Relaxed point defects in BiIn8Ga24P31 (R3m)

Each is one defect in a periodic cell, named by the atoms that it adds and removes. Nearby atoms may have rearranged, and its site needn't be the most stable one. Unless it was free, the lattice is the bulk crystal's, which may come from another functional.

One interstitial Ga atom (BiGa25In8P31, charge +3), loosely relaxed in r2SCAN:
65
Lattice="7.9112 4.5675 6.4528 -7.9112 4.5675 6.4528 0 -9.135 6.4528" pbc="T T T"
Bi -0.172 -0.099 2.635
P -1.903 -1.1 5.624
P -0.022 -4.553 5.724
P 1.939 -1.111 5.686
P 0.008 2.235 5.685
P -3.953 2.255 5.724
P 3.948 2.278 5.781
Ga -1.982 -5.691 6.444
Ga 0.017 -2.295 6.442
Ga 5.924 1.139 6.447
Ga -1.977 1.161 6.443
Ga 3.95 4.559 6.448
Ga 1.976 1.14 6.471
Ga -5.946 5.69 8.042
P 1.929 -5.661 8.817
P -1.931 -5.595 8.827
P 0.002 -2.378 8.825
P -5.81 1.126 8.825
P 5.797 1.067 8.835
P -2.057 1.187 8.826
P 2.053 1.186 8.846
P -3.938 4.5 8.814
P 3.825 4.482 8.835
P -3.938 -2.274 8.979
P 3.97 -2.309 8.969
P -0.016 4.591 8.968
In -3.936 -6.844 9.671
Ga -1.976 -3.395 9.671
Ga 5.943 -3.405 9.678
Ga 1.998 -3.324 9.703
Ga 3.897 -0.064 9.696
In -7.892 0.011 9.671
Ga -3.929 -0.013 9.672
In 0.009 0.002 9.675
Ga -1.875 3.385 9.705
Ga 1.893 3.407 9.698
Ga 0.023 6.847 9.679
Ga -0.064 -6.607 9.807
Ga 5.438 3.136 9.809
Ga -5.755 3.247 9.809
P -5.788 -3.343 12.03
P 5.811 -3.347 12.048
P 0.006 6.707 12.049
P -2.004 -3.352 12.051
P 2.077 -3.368 12.065
P -3.907 -0.061 12.052
P 3.951 -0.091 12.073
P -1.877 3.48 12.065
P 1.898 3.465 12.074
P 0.01 0.004 12.188
Ga -3.83 -4.62 12.803
Ga -5.916 -1.011 12.81
In 0.035 -4.528 12.928
Ga -1.954 -1.127 12.894
Ga 1.98 -1.13 12.9
In -3.905 2.293 12.928
Ga 0.012 2.278 12.901
In 3.939 2.273 12.927
Ga 1.991 5.695 12.896
P -1.83 -1.058 15.27
P 1.91 -1.111 15.287
P -0.003 2.207 15.287
Ga 1.993 1.148 15.986
In -3.807 -2.198 16.217
In -0.049 -0.027 19.1

One interstitial Ga atom (BiGa25In8P31, charge +1), loosely relaxed in r2SCAN:
65
Lattice="7.9112 4.5675 6.4528 -7.9112 4.5675 6.4528 0 -9.135 6.4528" pbc="T T T"
Bi -0.196 -0.11 2.569
P -0.008 -4.546 5.733
P -1.933 -1.119 5.665
P 1.93 -1.108 5.663
P 0.006 2.225 5.664
P -3.939 2.262 5.732
P 3.964 2.288 5.786
Ga -1.978 -5.691 6.44
Ga -5.918 1.133 6.44
Ga 0.006 -2.279 6.455
Ga -1.969 1.14 6.454
Ga 1.982 1.144 6.464
P -1.914 -5.584 8.829
P -0.012 -2.349 8.838
P -5.794 1.136 8.829
P 5.81 1.078 8.845
P -2.038 1.16 8.837
P 2.067 1.194 8.847
P 3.841 4.488 8.845
P 1.951 -5.576 8.865
P -3.845 4.473 8.865
P -3.974 -2.294 8.982
P 3.932 -2.303 8.972
P -0.029 4.56 8.971
In -3.924 -6.834 9.673
Ga -1.995 -3.376 9.663
Ga 1.947 -3.351 9.716
Ga 5.92 -3.389 9.655
Ga 3.919 -0.06 9.683
In -7.878 0.014 9.674
Ga -3.922 -0.038 9.663
In 0.02 0.009 9.681
Ga -1.921 3.355 9.718
Ga 1.904 3.426 9.683
Ga 0.025 6.823 9.656
Ga -0.023 -6.629 9.765
Ga 5.528 3.187 9.81
Ga -5.753 3.296 9.765
P -5.822 -3.364 11.949
P 5.81 -3.349 12.025
P 0.005 6.707 12.026
P -2.019 -3.359 12.05
P 2.062 -3.361 12.078
P -3.921 -0.07 12.05
P 3.948 -0.089 12.068
P -1.878 3.464 12.078
P 1.897 3.465 12.068
P 0.008 0.004 12.197
Ga -3.865 -4.6 12.84
Ga -5.915 -1.055 12.846
Ga 3.95 -4.56 12.91
In 0.021 -4.541 12.933
Ga -1.964 -1.133 12.897
Ga 1.981 -1.141 12.906
In -3.923 2.288 12.933
Ga 0.004 2.284 12.906
In 3.928 2.268 12.947
Ga -1.974 5.699 12.91
Ga -5.878 -3.41 14.479
P -1.833 -1.058 15.275
P 1.911 -1.12 15.272
P -0.012 2.211 15.272
Ga 1.944 1.119 16.023
In -3.825 -2.211 16.207
In -0.04 -0.022 19.098

One interstitial Ga atom (BiGa25In8P31, charge +2, atomic moments summing to 0.6 μB), loosely relaxed in r2SCAN:
65
Lattice="7.9112 4.5675 6.4528 -7.9112 4.5675 6.4528 0 -9.135 6.4528" pbc="T T T"
Bi -0.184 -0.106 2.598
P -0.015 -4.549 5.727
P -1.923 -1.112 5.655
P 1.939 -1.112 5.676
P 0.007 2.234 5.676
P -3.946 2.26 5.727
P 3.957 2.283 5.786
Ga -1.979 -5.692 6.441
Ga 0.012 -2.287 6.448
Ga -1.973 1.152 6.448
Ga 1.979 1.142 6.464
Ga 3.951 4.567 6.452
P -1.921 -5.591 8.826
P 1.945 -5.618 8.84
P -0.006 -2.362 8.83
P -5.803 1.131 8.826
P 5.803 1.076 8.84
P -2.047 1.172 8.83
P 2.062 1.19 8.843
P -3.891 4.491 8.84
P 3.835 4.484 8.84
P -3.958 -2.286 8.98
P 3.95 -2.308 8.97
P -0.022 4.574 8.969
In -3.929 -6.84 9.672
Ga -1.985 -3.387 9.665
Ga 5.931 -3.398 9.664
Ga 1.971 -3.338 9.708
Ga 3.908 -0.063 9.689
In -7.887 0.015 9.672
Ga -3.925 -0.027 9.665
In 0.016 0.007 9.676
Ga -1.903 3.373 9.708
Ga 1.9 3.415 9.689
Ga 0.023 6.835 9.664
Ga -0.043 -6.614 9.788
Ga 5.481 3.162 9.82
Ga -5.75 3.269 9.789
P -5.804 -3.352 11.999
P -2.012 -3.357 12.049
P 5.81 -3.348 12.033
P -3.912 -0.066 12.049
P 0.006 6.706 12.033
P 2.072 -3.362 12.072
P 3.95 -0.094 12.069
P -1.876 3.473 12.071
P 1.895 3.467 12.069
P 0.008 0.003 12.19
Ga -3.845 -4.61 12.825
Ga -5.914 -1.027 12.826
In 0.03 -4.532 12.929
Ga -1.958 -1.132 12.894
Ga 1.979 -1.134 12.905
In -3.91 2.289 12.93
Ga 0.009 2.28 12.904
In 3.928 2.266 12.936
Ga -1.979 5.704 12.904
Ga 1.992 5.699 12.893
Ga -5.929 -3.428 14.492
P -1.834 -1.06 15.271
P 1.912 -1.113 15.283
P -0.007 2.211 15.281
Ga 1.968 1.136 16.016
In -3.816 -2.204 16.215
In -0.048 -0.028 19.097

One interstitial In atom (BiGa24In9P31, charge +3), loosely relaxed in r2SCAN:
65
Lattice="7.9112 4.5675 6.4528 -7.9112 4.5675 6.4528 0 -9.135 6.4528" pbc="T T T"
In 1.915 1.1 1.62
Bi -0.284 -0.162 2.661
P -1.921 -1.111 5.645
P -0.022 -4.546 5.722
P 1.936 -1.109 5.682
P 0.008 2.231 5.681
P -3.948 2.252 5.724
P 3.954 2.282 5.789
Ga 0.015 -2.292 6.447
Ga 5.928 1.138 6.449
Ga -1.977 1.157 6.446
Ga 3.951 4.562 6.45
Ga 1.979 1.143 6.468
P -1.928 -5.593 8.823
P 1.952 -5.583 8.838
P 0.002 -2.367 8.829
P -5.806 1.128 8.822
P 5.795 1.061 8.839
P -2.049 1.181 8.828
P 2.057 1.188 8.843
P -3.855 4.477 8.838
P 3.819 4.483 8.84
P -3.946 -2.278 8.982
P 3.965 -2.304 8.964
P -0.012 4.585 8.963
In -3.93 -6.843 9.673
Ga -1.975 -3.391 9.664
Ga 5.94 -3.397 9.669
Ga 1.995 -3.295 9.72
Ga 3.898 -0.068 9.693
In -7.887 0.014 9.671
Ga -3.924 -0.015 9.665
In 0.012 0.005 9.675
Ga -1.853 3.371 9.719
Ga 1.89 3.409 9.693
Ga 0.028 6.842 9.669
Ga -0.065 -6.607 9.805
Ga -5.757 3.247 9.807
Ga 5.365 3.093 9.854
P -5.78 -3.339 11.965
P -1.991 -3.346 12.041
P 5.804 -3.344 12.035
P -3.896 -0.053 12.042
P 0.006 6.7 12.036
P 2.078 -3.36 12.074
P 3.952 -0.093 12.071
P -1.871 3.476 12.073
P 1.897 3.466 12.071
P 0.017 0.008 12.187
Ga -3.804 -4.623 12.792
Ga -5.906 -0.987 12.794
In 0.038 -4.532 12.923
Ga -1.945 -1.123 12.887
Ga 1.982 -1.131 12.905
Ga 5.93 -1.124 12.893
In -3.907 2.297 12.923
Ga 0.013 2.28 12.904
In 3.928 2.267 12.94
Ga 1.991 5.695 12.892
P 1.915 -1.114 15.283
P -1.813 -1.048 15.263
P -0.005 2.212 15.282
Ga 1.983 1.142 15.966
In -3.775 -2.183 16.229
In -0.072 -0.039 19.087

One interstitial In atom (BiGa24In9P31, charge +1), loosely relaxed in r2SCAN:
65
Lattice="7.9112 4.5675 6.4528 -7.9112 4.5675 6.4528 0 -9.135 6.4528" pbc="T T T"
Bi -0.256 -0.148 2.59
P -0.001 -4.55 5.736
P -1.928 -1.115 5.663
P 1.934 -1.109 5.669
P 0.007 2.229 5.668
P -3.94 2.27 5.736
P 3.967 2.289 5.788
Ga -1.976 -5.689 6.438
Ga -5.915 1.131 6.438
In -3.975 -2.297 6.49
Ga 0.01 -2.281 6.457
Ga -1.968 1.147 6.457
Ga 1.986 1.146 6.464
P -1.915 -5.577 8.828
P -0.025 -2.335 8.837
P -5.788 1.13 8.828
P -2.034 1.143 8.837
P 5.814 1.074 8.843
P 2.073 1.196 8.844
P 3.837 4.496 8.842
P 1.957 -5.474 8.911
P -3.759 4.428 8.911
P -3.989 -2.303 8.974
P 3.923 -2.295 8.98
P -0.026 4.544 8.979
Ga 5.912 -3.388 9.647
Ga 0.022 6.813 9.647
In -3.924 -6.825 9.677
Ga -2.004 -3.369 9.662
Ga -3.92 -0.052 9.663
Ga 3.923 -0.059 9.683
In -7.871 0.012 9.677
In 0.026 0.013 9.677
Ga 1.91 3.426 9.682
Ga -0.024 -6.611 9.773
Ga 1.927 -3.292 9.757
Ga 5.456 3.148 9.838
Ga -5.737 3.284 9.775
Ga -1.884 3.311 9.758
P -5.827 -3.367 11.83
P -2.017 -3.353 12.049
P 5.804 -3.345 12.017
P 0.005 6.698 12.017
P 2.06 -3.351 12.099
P -3.914 -0.072 12.051
P 3.952 -0.089 12.066
P -1.871 3.457 12.099
P 1.902 3.465 12.066
P 0.017 0.008 12.191
Ga -3.86 -4.587 12.843
Ga -5.902 -1.055 12.848
Ga 3.95 -4.558 12.906
In 0.016 -4.539 12.941
Ga -1.954 -1.128 12.894
Ga 1.985 -1.141 12.906
In -3.923 2.282 12.941
Ga 0.006 2.287 12.905
Ga -1.971 5.698 12.906
In -5.901 -3.414 14.475
P -1.83 -1.057 15.271
P 1.909 -1.137 15.255
P -0.029 2.219 15.254
Ga 1.908 1.1 15.954
In -3.816 -2.206 16.209
In -0.047 -0.026 19.065

P in place of one Ga atom (BiGa23In8P32, charge +1, atomic moments summing to 0.5 μB), loosely relaxed in r2SCAN:
64
Lattice="7.9112 4.5675 6.4528 -7.9112 4.5675 6.4528 0 -9.135 6.4528" pbc="T T T"
Bi 0.009 -0.014 2.489
In 3.931 2.28 3.257
P 1.929 -1.006 5.65
P 0.01 -4.547 5.728
P -1.919 -1.101 5.656
P -0.002 2.246 5.669
P -3.958 2.272 5.718
P 3.952 2.296 5.763
Ga -1.964 -5.695 6.437
Ga 1.98 -5.679 6.435
Ga 0.002 -2.273 6.45
Ga 5.921 1.143 6.449
Ga -1.981 1.157 6.449
Ga -3.988 4.537 6.422
Ga 1.975 1.212 6.515
P -5.794 1.175 8.739
P -1.897 -5.619 8.832
P 1.94 -5.6 8.828
P 0.002 -2.369 8.845
P 5.827 1.113 8.839
P -2.043 1.171 8.837
P 3.906 4.471 8.848
P 2.075 1.197 8.878
P -4.003 4.408 8.883
P -3.967 -2.276 8.963
P 3.946 -2.281 8.955
P -0.042 4.56 8.967
Ga -0.016 6.828 9.646
In -3.937 -6.842 9.657
Ga -2.003 -3.4 9.684
Ga 1.996 -3.39 9.678
Ga 5.91 -3.424 9.666
In -7.878 0.021 9.663
Ga -3.929 -0.012 9.663
In 0.023 0.003 9.685
Ga 3.948 -0.038 9.693
Ga -1.969 3.381 9.705
Ga 1.929 3.422 9.685
Ga 0.046 -6.597 9.779
P -5.746 3.259 9.759
Ga 5.721 3.26 9.774
P 5.839 -3.367 12.048
P -5.812 -3.339 12.019
P -3.962 -0.066 12.048
P -0.01 6.707 12.011
P -2.077 -3.378 12.09
P 2.067 -3.366 12.066
P 3.954 -0.097 12.076
P 1.896 3.434 12.053
P -1.885 3.471 12.078
P -0.011 -0.012 12.203
Ga 1.98 5.672 12.808
Ga 3.957 -4.56 12.909
In 0.006 -4.516 12.925
Ga -1.997 -1.135 12.901
Ga 1.976 -1.138 12.912
In -3.942 2.303 12.903
Ga 0.003 2.268 12.91
In 3.949 2.271 12.919
P -1.919 -1.114 15.285
P 1.892 -1.106 15.295
P 0.001 2.196 15.295
Ga 1.99 1.145 16.1
In 0.044 -0.02 19.07

P in place of one In atom (BiGa24In7P32, charge +2), relaxed in r2SCAN:
64
Lattice="7.9112 4.5675 6.4528 -7.9112 4.5675 6.4528 0 -9.135 6.4528" pbc="T T T"
Bi -0.014 -0.013 2.461
P -1.907 -1.102 5.618
P 1.915 -1.111 5.633
P -0.003 2.21 5.63
P 0.006 -4.551 5.72
P -3.939 2.277 5.719
P 3.933 2.266 5.723
Ga -1.91 -5.699 6.466
Ga 1.924 -5.697 6.473
Ga 0.003 -2.284 6.458
Ga -1.976 1.143 6.458
Ga 1.969 1.136 6.462
Ga -5.892 1.19 6.464
Ga 5.891 1.185 6.477
Ga -3.97 4.511 6.473
Ga 3.974 4.502 6.477
P -1.925 -5.596 8.836
P 1.94 -5.609 8.841
P -0.002 -2.37 8.843
P -5.808 1.13 8.835
P 5.814 1.11 8.849
P -2.052 1.179 8.843
P 2.065 1.189 8.848
P -3.887 4.481 8.842
P 3.869 4.474 8.85
P -3.988 -2.305 8.996
P 3.984 -2.315 9.004
P -0.012 4.606 9.001
In -3.938 -6.848 9.663
Ga 0.005 -6.58 9.719
Ga -1.997 -3.387 9.675
Ga 1.994 -3.395 9.674
Ga 3.933 -0.052 9.684
In -7.896 0.009 9.664
Ga -3.931 -0.039 9.673
In 0.013 0.005 9.67
Ga -5.694 3.291 9.722
Ga 5.674 3.273 9.719
Ga -1.941 3.421 9.671
Ga 1.921 3.429 9.683
P -6.038 -3.49 12.073
P 6.035 -3.491 12.078
P -2.097 -3.386 12.063
P 2.112 -3.382 12.063
P -3.979 -0.126 12.062
P 3.981 -0.132 12.069
P -1.873 3.515 12.06
P 1.88 3.508 12.068
P -0.002 6.976 12.083
P 0.001 -0.003 12.187
In 0.013 -4.538 12.93
Ga -1.981 -1.146 12.883
Ga 1.985 -1.144 12.889
In -3.922 2.276 12.932
Ga 0.004 2.287 12.887
In 3.94 2.271 12.923
P -1.897 -1.099 15.262
P 1.913 -1.107 15.27
P 0 2.207 15.267
In -3.94 -2.278 16.121
Ga 0.005 -2.23 16.094
Ga -1.927 1.116 16.09
Ga 1.933 1.115 16.081
P 0.008 0.008 19.178

P in place of one In atom (BiGa24In7P32, charge +1, atomic moments summing to 0.5 μB), loosely relaxed in r2SCAN:
64
Lattice="7.9112 4.5675 6.4528 -7.9112 4.5675 6.4528 0 -9.135 6.4528" pbc="T T T"
Bi -0.007 -0.005 2.381
P -1.909 -1.104 5.616
P 1.92 -1.102 5.616
P 0.007 2.211 5.616
P -0.017 -4.54 5.734
P -3.939 2.253 5.734
P 3.974 2.292 5.735
Ga 1.995 1.15 6.439
Ga 1.903 -5.714 6.47
Ga -1.984 -5.648 6.454
Ga 0.007 -2.272 6.457
Ga -5.881 1.101 6.453
Ga -1.963 1.139 6.456
Ga 5.952 1.177 6.456
Ga -3.995 4.503 6.47
Ga 3.998 4.562 6.454
P -1.929 -5.581 8.835
P 1.943 -5.604 8.842
P -0.011 -2.368 8.848
P -5.796 1.116 8.834
P 5.829 1.116 8.839
P -2.053 1.17 8.848
P 2.065 1.19 8.825
P -3.881 4.482 8.843
P 3.884 4.486 8.838
P -3.998 -2.311 9.002
P 3.973 -2.296 8.993
P 0 4.587 8.993
In -3.936 -6.842 9.674
Ga 0.003 -6.59 9.701
Ga -2.009 -3.384 9.696
Ga 1.991 -3.386 9.674
Ga -3.933 -0.051 9.695
In -7.891 0.007 9.674
In 0.019 0.008 9.673
Ga 3.937 -0.029 9.671
Ga -5.705 3.294 9.701
Ga 5.7 3.289 9.708
Ga -1.935 3.415 9.673
Ga 1.946 3.421 9.67
P -6.03 -3.484 12.092
P -2.107 -3.389 12.084
P 2.09 -3.376 12.063
P 5.966 -3.335 12.095
P -3.987 -0.132 12.084
P 3.94 -0.085 12.054
P -1.876 3.495 12.061
P 1.899 3.451 12.053
P 0.097 6.831 12.097
P -0.015 -0.012 12.191
In 0.004 -4.544 12.927
Ga -1.989 -1.15 12.917
Ga 1.975 -1.137 12.893
In -3.931 2.272 12.926
Ga 0.004 2.276 12.892
In 3.939 2.272 12.929
P -1.876 -1.085 15.306
P 1.905 -1.115 15.278
P -0.011 2.202 15.276
In -3.931 -2.272 16.13
Ga 0.02 -2.268 16.143
Ga -1.953 1.148 16.141
Ga 1.923 1.107 16.108
P -0.031 -0.019 19.097

Bi in place of one Ga atom (Bi2Ga23In8P31, charge +2), loosely relaxed in r2SCAN:
64
Lattice="7.9112 4.5675 6.4528 -7.9112 4.5675 6.4528 0 -9.135 6.4528" pbc="T T T"
Bi -0.363 0.166 2.361
P -1.933 -1.117 5.67
P 0.002 2.221 5.663
P -3.952 2.284 5.744
P 3.956 2.278 5.749
P -0.006 -4.585 5.755
P 1.893 -1.112 5.818
Ga 1.98 -5.695 6.45
Ga -0.067 -2.336 6.496
Ga -1.983 1.149 6.456
Ga 5.923 1.14 6.451
Ga 1.983 1.201 6.505
Ga 3.958 4.558 6.451
P -1.933 -5.577 8.84
P 1.935 -5.609 8.837
P -5.833 0.975 8.778
P 5.799 1.096 8.843
P -2.051 1.179 8.843
P 3.886 4.477 8.848
P -3.701 4.589 8.765
P 0.005 -2.369 8.866
P 2.067 1.187 8.871
P -3.965 -2.288 8.966
P 3.945 -2.3 8.963
P 0.021 4.572 8.956
Bi -5.867 3.434 9.649
In -3.945 -6.84 9.68
In 3.993 -6.755 9.699
Ga -1.999 -3.372 9.67
Ga 1.995 -3.401 9.687
Ga 5.918 -3.406 9.652
Ga -3.886 -0.06 9.705
Ga 3.924 -0.063 9.695
In 0.013 0.005 9.688
In 7.861 -0.043 9.706
Ga -1.87 3.388 9.699
Ga 1.943 3.42 9.682
Ga 0.016 6.832 9.655
Ga 0.005 -6.528 9.786
Ga 5.634 3.21 9.813
P -2.014 -3.359 12.049
P 5.821 -3.366 12.018
P -5.79 -3.345 12.026
P -0.002 6.701 12.027
P 2.08 -3.373 12.069
P -3.95 -0.097 12.075
P 3.947 -0.106 12.075
P 1.897 3.437 12.058
P -1.876 3.476 12.068
P 0.003 -0.003 12.2
Ga -3.906 -4.556 12.817
Ga 1.99 5.675 12.82
In 0.031 -4.535 12.915
Ga -1.966 -1.136 12.903
Ga 1.977 -1.144 12.913
Ga 5.924 -1.143 12.901
In -3.884 2.257 12.928
Ga 0.006 2.27 12.91
In 3.932 2.253 12.93
P -1.857 -1.074 15.28
P 1.905 -1.103 15.295
P 0.007 2.174 15.29
Ga 1.997 1.139 16.107
In 0.039 -0.005 18.983

Bi in place of one Ga atom (Bi2Ga23In8P31, charge +1, atomic moments summing to 0.5 μB), loosely relaxed in r2SCAN:
64
Lattice="7.9112 4.5675 6.4528 -7.9112 4.5675 6.4528 0 -9.135 6.4528" pbc="T T T"
Bi -0.2 0.106 2.411
P -0.002 -4.555 5.74
P -1.934 -1.107 5.659
P -0.01 2.246 5.666
P -3.962 2.283 5.724
P 3.942 2.283 5.75
P 1.867 -1.056 5.989
Ga -1.971 -5.705 6.443
Ga 1.977 -5.682 6.438
Ga 5.915 1.141 6.445
Ga -0.069 -2.31 6.53
In 3.999 -2.286 6.51
Ga -1.99 1.154 6.451
Ga 1.961 1.23 6.541
Ga 3.96 4.562 6.454
P -5.838 0.86 8.675
P -3.692 4.625 8.717
P -1.914 -5.601 8.835
P 1.936 -5.597 8.83
P 5.811 1.113 8.838
P -2.065 1.186 8.838
P 3.89 4.472 8.845
P -0.018 -2.378 8.892
P 2.066 1.204 8.892
P -3.95 -2.323 8.958
P 3.961 -2.295 8.998
P 0.03 4.57 8.956
In -3.938 -6.846 9.662
In 3.98 -6.77 9.694
Ga -1.997 -3.406 9.681
Ga 1.993 -3.393 9.687
Ga 5.919 -3.424 9.673
Ga -3.909 -0.084 9.659
In 7.872 -0.05 9.682
In 0.003 0.012 9.681
Ga 3.938 -0.042 9.696
Ga -1.891 3.42 9.667
Ga 1.952 3.422 9.682
Ga 0.021 -6.56 9.776
Bi -5.739 3.299 9.764
Ga 5.681 3.256 9.778
P -2.035 -3.351 12.045
P 5.832 -3.369 12.036
P -5.805 -3.338 12.014
P -3.967 -0.066 12.046
P 1.889 3.426 12.037
P -0.012 6.71 12.015
P 2.077 -3.367 12.069
P 3.951 -0.103 12.077
P -1.902 3.477 12.052
P -0.009 0 12.196
Ga -3.921 -4.553 12.808
Ga 1.978 5.656 12.783
In 0.015 -4.513 12.917
Ga -1.991 -1.122 12.893
Ga 1.972 -1.138 12.911
Ga -0.013 2.277 12.901
In 3.935 2.264 12.917
P -1.876 -1.075 15.274
P 1.898 -1.106 15.294
P -0.014 2.16 15.285
Ga -0.002 -2.304 16.1
Ga 1.988 1.141 16.099
In 0.04 -0.008 19.039

Bi in place of one In atom (Bi2Ga24In7P31, charge +2), loosely relaxed in r2SCAN:
64
Lattice="7.9112 4.5675 6.4528 -7.9112 4.5675 6.4528 0 -9.135 6.4528" pbc="T T T"
Bi -0.041 -0.026 2.775
P -1.91 -1.105 5.631
P 0 -4.563 5.728
P 1.938 -1.123 5.661
P -0.002 2.238 5.659
P -3.95 2.278 5.728
P 3.931 2.267 5.727
Ga -5.888 1.118 6.449
Ga -3.89 4.535 6.45
Ga -1.973 -5.66 6.451
Ga 1.986 -5.638 6.45
Ga 0.009 -2.293 6.453
Ga 1.969 1.136 6.459
Ga 5.865 1.123 6.469
Ga -1.979 1.151 6.453
Ga 3.908 4.514 6.469
P -1.926 -5.596 8.829
P 1.94 -5.612 8.829
P 0 -2.367 8.833
P -5.808 1.126 8.828
P 5.802 1.092 8.845
P -2.048 1.181 8.834
P 2.054 1.184 8.839
P -3.89 4.482 8.829
P 3.851 4.475 8.845
P -3.949 -2.282 8.961
P 3.958 -2.307 8.98
P -0.018 4.576 8.979
In -3.937 -6.846 9.671
Ga -1.984 -3.386 9.664
Ga 1.984 -3.397 9.665
Ga 3.913 -0.056 9.676
In -7.896 0.01 9.671
Ga -3.922 -0.028 9.664
In 0.008 0.002 9.674
Ga 5.613 3.238 9.739
Ga -1.949 3.414 9.664
Ga 1.911 3.414 9.675
Ga 0.006 -6.546 9.757
Ga -5.666 3.273 9.759
P 5.781 -3.358 12.019
P -5.742 -3.317 11.973
P -0.017 6.682 12.018
P -2.039 -3.368 12.05
P 2.076 -3.368 12.051
P -3.933 -0.085 12.05
P 3.946 -0.098 12.059
P -1.877 3.478 12.051
P 1.89 3.462 12.058
P 0.002 -0.001 12.189
Bi -7.869 -4.545 12.849
In 0.022 -4.526 12.934
Ga -1.968 -1.139 12.891
Ga 1.975 -1.139 12.896
In -3.908 2.279 12.935
Ga 0.003 2.277 12.896
In 3.944 2.275 12.913
P -1.896 -1.098 15.274
P 1.909 -1.107 15.28
P -0.002 2.203 15.28
Ga 1.983 1.143 16.03
In -3.943 -2.279 16.124
Ga 0.001 -2.279 16.068
Ga -1.971 1.136 16.07

Bi in place of one In atom (Bi2Ga24In7P31, charge +1, atomic moments summing to 0.5 μB), loosely relaxed in r2SCAN:
64
Lattice="7.9112 4.5675 6.4528 -7.9112 4.5675 6.4528 0 -9.135 6.4528" pbc="T T T"
Bi -0.01 -0.007 2.571
P -1.91 -1.105 5.619
P 1.919 -1.11 5.631
P -0.001 2.214 5.63
P -0.007 -4.558 5.745
P -3.949 2.27 5.744
P 3.95 2.277 5.744
Ga 0.002 -2.282 6.45
Ga 1.977 1.14 6.448
Ga -2.01 -5.626 6.46
Ga 1.992 -5.631 6.466
In -3.956 -2.286 6.455
Ga -5.875 1.071 6.46
Ga -1.974 1.14 6.451
Ga 5.885 1.087 6.464
Ga -3.879 4.537 6.466
Ga 3.887 4.548 6.464
In 0.011 4.577 6.467
P -1.931 -5.588 8.84
P 1.942 -5.602 8.844
P -0.006 -2.365 8.838
P -5.804 1.117 8.841
P 5.815 1.107 8.846
P -2.048 1.173 8.84
P 2.056 1.185 8.835
P -3.879 4.481 8.845
P 3.868 4.478 8.846
P -3.944 -2.28 8.952
P 3.936 -2.285 8.961
P -0.008 4.548 8.962
Ga -5.904 -3.412 9.64
Ga 0.01 6.812 9.649
In -3.942 -6.845 9.682
Ga 0.004 -6.582 9.726
Ga -1.99 -3.382 9.682
Ga 1.98 -3.39 9.674
Ga 5.905 -3.401 9.65
In -7.898 0.005 9.683
Ga -3.922 -0.037 9.681
In 0.012 0.003 9.682
Ga 3.924 -0.036 9.676
Ga -5.698 3.292 9.726
Ga 5.684 3.28 9.719
Ga -1.944 3.406 9.673
Ga 1.933 3.413 9.676
P -5.651 -3.266 12.012
P 5.666 -3.256 12.021
P 0.015 6.533 12.02
P -2.029 -3.369 12.068
P 2.038 -3.361 12.061
P -3.929 -0.076 12.068
P 3.92 -0.074 12.061
P -1.89 3.441 12.059
P 1.897 3.43 12.061
P -0.005 -0.005 12.202
Ga -1.971 -1.14 12.923
Ga 1.968 -1.135 12.921
In -3.941 2.285 12.919
Ga 0.003 2.269 12.922
P -1.881 -1.088 15.313
P 1.899 -1.099 15.311
P -0.001 2.189 15.312
In -3.939 -2.275 16.136
Bi 0.015 0.007 19.075

Ga in place of one P atom (BiGa25In8P30, charge -2), loosely relaxed in r2SCAN:
64
Lattice="7.9112 4.5675 6.4528 -7.9112 4.5675 6.4528 0 -9.135 6.4528" pbc="T T T"
Bi -0.018 -0.002 2.479
In 0 -4.547 3.23
P -1.931 -1.121 5.657
P 1.918 -1.118 5.654
P -0.002 2.221 5.655
P 3.958 2.273 5.738
P -0.007 -4.573 5.752
P -3.93 2.269 5.758
Ga -5.921 1.142 6.444
Ga 1.975 -5.701 6.472
Ga -0.008 -2.296 6.464
Ga -1.983 1.141 6.465
Ga 1.983 1.145 6.452
Ga 5.94 1.146 6.466
Ga -3.947 4.558 6.451
Ga 3.953 4.555 6.46
P 1.928 -5.615 8.845
P -5.813 1.14 8.845
P 5.816 1.128 8.843
P -2.058 1.182 8.843
P 2.065 1.178 8.838
P -3.888 4.474 8.85
P -1.909 -5.624 8.863
P -0.012 -2.38 8.851
P 3.912 4.448 8.859
P -3.962 -2.257 8.995
P 3.94 -2.284 8.961
P -0.018 4.54 8.983
Ga 5.915 -3.415 9.649
Ga 0.01 -6.626 9.741
Ga -2.013 -3.409 9.686
Ga 1.988 -3.416 9.671
Ga -3.922 -0.023 9.674
In -0.002 0.006 9.663
Ga 3.955 -0.027 9.68
Ga -5.75 3.328 9.736
Ga 5.734 3.292 9.75
Ga -1.937 3.407 9.667
Ga 1.947 3.421 9.675
Ga 0.046 6.833 9.652
P 2.077 -3.386 12.028
P 5.83 -3.371 12.03
P -5.799 -3.32 12.05
P 3.946 -0.104 12.036
P -0.016 6.698 12.04
P -2.045 -3.378 12.083
P -3.963 -0.085 12.069
P -1.886 3.48 12.059
P 1.901 3.455 12.075
P -0.021 0.007 12.156
In 0.034 -4.533 12.937
Ga 1.973 -1.152 12.93
Ga -1.979 -1.128 12.913
Ga 5.917 -1.136 12.918
In 3.937 2.243 12.948
In -3.92 2.284 12.915
Ga -0.004 2.273 12.913
P -1.917 -1.096 15.295
Ga 1.888 -1.075 15.284
P -0.024 2.236 15.298
In -3.947 -2.271 16.122
In 3.917 -2.272 16.123
Ga 1.985 1.131 16.115
In 0.038 -0.009 19.085
